Relaxed structures: Fm-3m CaTe(100) on I-42d SiO2(110)

5 cells of CaTe(100) on 4 of SiO2(110), with [01-3] along [1-11]; the film is strained by +2.6% and −2.8% in the plane and +0.3% along its normal. The learned potential PET-MAD placed the film on the substrate, for up to three pairs of terminations. DFT then relaxed up to 6 Å on each side of the interface, with the rest of the substrate held and the rest of the film rigid, and the same atoms of each slab alone.

The interface (30 Ca, 88 O, 44 Si and 30 Te atoms), relaxed in r2SCAN+rVV10:
192
Lattice="10.0499 0 0 -0.5495 10.0349 0 0 0 50.4" pbc="T T F"
O 0.726 2.079 6.821
O 5.751 2.079 6.821
O 0.452 7.096 6.821
O 5.477 7.096 6.821
Si 1.906 2.477 7.676
Si 6.931 2.477 7.676
Si 1.631 7.495 7.676
Si 6.656 7.495 7.676
O 2.495 3.944 7.955
O 7.52 3.944 7.955
O 2.22 8.961 7.955
O 7.245 8.961 7.955
O 2.734 1.488 8.643
O 7.759 1.488 8.643
O 2.459 6.505 8.643
O 7.484 6.505 8.643
Si 2.254 4.988 9.166
Si 7.279 4.988 9.166
Si 1.98 10.005 9.166
Si 7.005 10.005 9.166
O 0.75 4.742 9.697
O 5.775 4.742 9.697
O 0.476 9.76 9.697
O 5.501 9.76 9.697
O 3.265 4.736 10.393
O 8.29 4.736 10.393
O 2.99 9.754 10.393
O 8.015 9.754 10.393
Si 0.012 0 10.919
Si 5.037 0 10.919
Si -0.263 5.017 10.919
Si 4.762 5.017 10.919
O 0.188 1.528 11.407
O 5.213 1.528 11.407
O -0.087 6.546 11.407
O 4.938 6.546 11.407
O 0.05 4.034 12.158
O 5.075 4.034 12.158
O -0.225 9.051 12.158
O 4.8 9.051 12.158
Si -0.137 2.509 12.649
Si 4.888 2.509 12.649
Si -0.412 7.526 12.649
Si 4.613 7.526 12.649
O 3.375 2.238 13.14
O 8.4 2.238 13.14
O 3.1 7.255 13.14
O 8.125 7.255 13.14
O 0.863 2.238 13.886
O 5.888 2.238 13.886
O 0.588 7.255 13.886
O 5.613 7.255 13.886
Si 2.375 2.509 14.376
Si 7.4 2.509 14.376
Si 2.1 7.526 14.376
Si 7.125 7.526 14.376
O 2.563 4.034 14.867
O 7.588 4.034 14.867
O 2.288 9.051 14.867
O 7.313 9.051 14.867
O 2.7 1.525 15.613
O 7.725 1.525 15.613
O 2.425 6.543 15.613
O 7.45 6.543 15.613
Si 2.513 0 16.104
Si 7.537 0 16.104
Si 2.238 5.017 16.104
Si 7.263 5.017 16.104
O 0.725 4.747 16.595
O 5.75 4.747 16.595
O 0.45 9.764 16.595
O 5.475 9.764 16.595
O 3.238 4.747 17.34
O 8.263 4.747 17.34
O 2.963 9.764 17.34
O 7.988 9.764 17.34
Si 0 0 17.831
Si 5.025 0 17.831
Si -0.275 5.017 17.831
Si 4.75 5.017 17.831
O 0.188 1.525 18.322
O 5.213 1.525 18.322
O -0.087 6.543 18.322
O 4.938 6.543 18.322
O 0.05 4.034 19.067
O 5.075 4.034 19.067
O -0.225 9.051 19.067
O 4.8 9.051 19.067
Si -0.137 2.509 19.558
Si 4.888 2.509 19.558
Si -0.412 7.526 19.558
Si 4.613 7.526 19.558
O 3.072 7.204 19.911
O 8.105 7.188 19.932
O 3.385 2.287 20.087
O 8.438 2.343 20.232
O 0.893 2.186 20.768
O 5.902 2.323 20.803
O 5.588 7.215 20.799
O 0.57 7.255 20.801
Si 2.114 7.569 21.145
Si 7.137 7.478 21.184
Si 2.367 2.52 21.317
Si 7.372 2.493 21.455
O 2.354 9.136 21.451
O 7.363 9.024 21.575
O 2.39 4.05 21.839
O 7.55 3.901 22.256
O 7.549 6.521 22.402
O 2.517 6.653 22.407
O 2.769 1.524 22.545
O 7.51 1.345 22.584
Si 2.022 9.96 22.805
Si 6.956 9.806 22.934
Si 2.215 5.176 22.983
O 0.457 9.767 23.139
Si 7.33 5.167 23.245
O 5.512 9.229 23.384
O 0.719 5.137 23.602
O 5.831 5.176 23.829
O 2.974 9.397 23.978
O 8.042 9.524 24.078
O 3.274 4.876 24.154
O -0.305 7.532 24.211
Si -0.454 9.149 24.345
O 8.377 5.244 24.509
Si 4.425 8.86 24.534
Si -0.203 5.988 24.66
Si 4.596 5.572 24.798
O 4.34 7.204 24.819
O 0.037 9.815 25.701
O 4.719 9.469 25.95
Ca 1.363 1.855 26.078
Te 0.784 5.902 26.935
Te 4.761 4.448 26.999
Ca 3.901 7.676 27.374
Ca 6.081 0.776 27.501
Te 8.843 2.142 27.618
Ca 7.83 5.055 27.661
Te 6.936 7.966 27.786
Ca -0.344 9.135 27.804
Te 3.021 0.361 28.016
Te 3.67 7.163 30.698
Te 6.058 1.187 30.806
Ca 9.045 2.136 30.809
Te 7.821 5.121 30.821
Te 1.901 3.219 30.894
Ca 4.81 4.173 30.925
Ca 6.66 8.161 30.862
Te -0.404 9.113 30.934
Ca 3.075 0.219 30.983
Ca 0.754 6.112 30.976
Te 3.08 0.148 34.049
Ca 6.04 1.151 34.049
Te 9 2.155 34.049
Ca 1.91 3.158 34.049
Te 4.87 4.162 34.049
Ca 7.83 5.165 34.049
Te 0.74 6.169 34.049
Ca 3.7 7.172 34.049
Te 6.66 8.176 34.049
Ca -0.43 9.179 34.049
Ca 3.08 0.148 37.237
Te 6.04 1.151 37.237
Ca 9 2.155 37.237
Te 1.91 3.158 37.237
Ca 4.87 4.162 37.237
Te 7.83 5.165 37.237
Ca 0.74 6.169 37.237
Te 3.7 7.172 37.237
Ca 6.66 8.176 37.237
Te -0.43 9.179 37.237
Te 3.081 0.154 40.39
Ca 6.04 1.161 40.444
Te 9.001 2.161 40.39
Ca 1.91 3.168 40.444
Te 4.871 4.168 40.39
Ca 7.83 5.175 40.444
Te 0.741 6.175 40.39
Ca 3.7 7.182 40.444
Te 6.661 8.182 40.39
Ca -0.43 9.189 40.444
Ca 3.08 0.16 43.484
Ca 9 2.167 43.484
Ca 4.87 4.174 43.484
Ca 0.74 6.181 43.484
Ca 6.66 8.188 43.484
Te 6.04 1.163 43.653
Te 1.91 3.171 43.653
Te 7.83 5.178 43.653
Te 3.701 7.184 43.653
Te -0.429 9.191 43.653

The strained slab of Fm-3m CaTe(100) alone (30 Ca and 30 Te atoms), relaxed in r2SCAN+rVV10:
60
Lattice="10.0499 0 0 -0.5495 10.0349 0 0 0 30.24" pbc="T T F"
Te 3.085 0.176 7.112
Te 9.001 2.184 7.113
Te 4.874 4.187 7.112
Te 0.744 6.198 7.112
Te 6.666 8.206 7.112
Ca 6.044 1.181 7.281
Ca 1.913 3.183 7.283
Ca 7.833 5.194 7.282
Ca 3.708 7.199 7.282
Ca -0.424 9.205 7.281
Ca 3.082 0.173 10.317
Ca 9.003 2.18 10.316
Ca 4.874 4.185 10.316
Ca 0.745 6.192 10.316
Ca 6.664 8.201 10.316
Te 6.042 1.178 10.371
Te 1.911 3.185 10.373
Te 7.833 5.192 10.372
Te 3.703 7.199 10.372
Te -0.427 9.206 10.371
Te 3.083 0.174 13.524
Ca 6.043 1.178 13.524
Te 9.003 2.181 13.524
Ca 1.913 3.185 13.524
Te 4.873 4.188 13.524
Ca 7.833 5.192 13.524
Te 0.743 6.195 13.524
Ca 3.703 7.199 13.524
Te 6.663 8.202 13.524
Ca -0.427 9.206 13.524
Ca 3.083 0.174 16.713
Te 6.043 1.178 16.713
Ca 9.003 2.181 16.713
Te 1.913 3.185 16.713
Ca 4.873 4.188 16.713
Te 7.833 5.192 16.713
Ca 0.743 6.195 16.713
Te 3.703 7.199 16.713
Ca 6.663 8.202 16.713
Te -0.427 9.206 16.713
Te 3.084 0.18 19.866
Ca 6.043 1.187 19.919
Te 9.004 2.187 19.866
Ca 1.913 3.194 19.919
Te 4.874 4.194 19.866
Ca 7.833 5.201 19.919
Te 0.744 6.201 19.866
Ca 3.703 7.208 19.919
Te 6.664 8.208 19.866
Ca -0.427 9.215 19.919
Ca 3.083 0.186 22.959
Ca 9.003 2.193 22.959
Ca 4.873 4.2 22.959
Ca 0.743 6.207 22.959
Ca 6.663 8.214 22.959
Te 6.043 1.19 23.128
Te 1.913 3.197 23.128
Te 7.833 5.204 23.128
Te 3.704 7.211 23.128
Te -0.426 9.218 23.128
